Relaxed surfaces of YCu2Ge2 (I4/mmm)

Miller indices refer to the conventional cell with roughly a = 4.0 Å, c = 10.3 Å. A slab's termination, or an adsorbate's site, needn't be the most stable one. Unless it was free, the lattice is the bulk crystal's, which may come from another functional.

A (104) slab (20 Cu, 20 Ge and 10 Y atoms), relaxed in r2SCAN with the first 15 atoms held:
50
Lattice="4.0333 0 0 0 19.118 0 0 0 26.2148" pbc="T T F"
Cu 0 8.581 12.025
Y 2.017 13.361 12.025
Ge 0 15.72 11.978
Cu 0 18.14 12.025
Ge 0 11.001 12.073
Y 0 2.1 13.107
Ge 2.017 4.459 13.06
Cu 2.017 6.879 13.107
Cu 2.017 16.438 13.107
Ge 2.017 18.858 13.155
Ge 0 12.317 14.142
Cu 0 5.177 14.189
Ge 0 7.597 14.237
Y 2.017 9.957 14.189
Cu 0 14.736 14.189
Ge 0 3.43 7.767
Y 2.017 1.427 8.146
Cu 0 5.829 8.079
Cu 2.017 4.423 8.638
Ge 2.017 6.911 8.555
Ge 2.017 11.202 8.773
Y 0 9.094 8.997
Cu 2.017 13.566 9.196
Ge 0 18.974 9.639
Ge 0 14.654 9.68
Cu 0 12.133 9.759
Cu 0 2.307 10.072
Y 2.017 16.842 10.062
Ge 2.017 3.221 10.891
Y 0 5.507 10.931
Ge 2.017 7.828 10.881
Cu 2.017 0.742 10.969
Cu 2.017 10.263 11.067
Cu 2.017 13.046 15.144
Y 0 17.752 15.182
Ge 2.017 15.472 15.335
Ge 2.017 1.005 15.374
Cu 2.017 3.534 15.359
Cu 0 2.099 16.053
Y 2.017 6.492 16.223
Cu 0 11.161 16.449
Ge 0 4.397 16.536
Ge 0 8.659 16.528
Cu 2.017 9.724 17.036
Y 0 14.171 17.193
Ge 2.017 12.079 17.434
Cu 2.017 18.755 17.439
Ge 2.017 16.312 17.718
Ge 0 0.743 18.002
Cu 0 17.42 18.049

A (116) slab (14 Cu, 14 Ge and 7 Y atoms), relaxed in r2SCAN:
35
Lattice="5.704 0 0 0 9.9754 0 0 0 24.9273" pbc="T T F"
Ge 0 3.276 7.746
Y 0 0.388 8.343
Cu 1.204 5.318 8.305
Cu 4.5 5.318 8.305
Ge 0 7.403 8.264
Ge 2.852 0.76 8.962
Cu 1.499 2.711 9.571
Cu 4.205 2.711 9.571
Y 2.852 7.799 9.577
Ge 2.852 4.675 9.838
Ge 0 8.395 10.584
Cu 1.506 0.33 11.026
Cu 4.198 0.33 11.026
Y 0 5.319 11.021
Ge 0 2.193 11.401
Ge 2.852 5.926 11.988
Y 2.852 2.827 12.464
Cu 1.407 7.815 12.464
Cu 4.297 7.815 12.464
Ge 2.852 9.704 12.94
Ge 0 3.462 13.526
Y 0 0.336 13.906
Cu 1.506 5.325 13.901
Cu 4.198 5.325 13.901
Ge 0 7.236 14.343
Ge 2.852 0.98 15.09
Cu 1.499 2.944 15.356
Cu 4.205 2.944 15.356
Y 2.852 7.832 15.35
Ge 2.852 4.895 15.965
Cu 1.204 0.337 16.622
Cu 4.5 0.337 16.622
Y 0 5.267 16.584
Ge 0 8.228 16.663
Ge 0 2.379 17.182
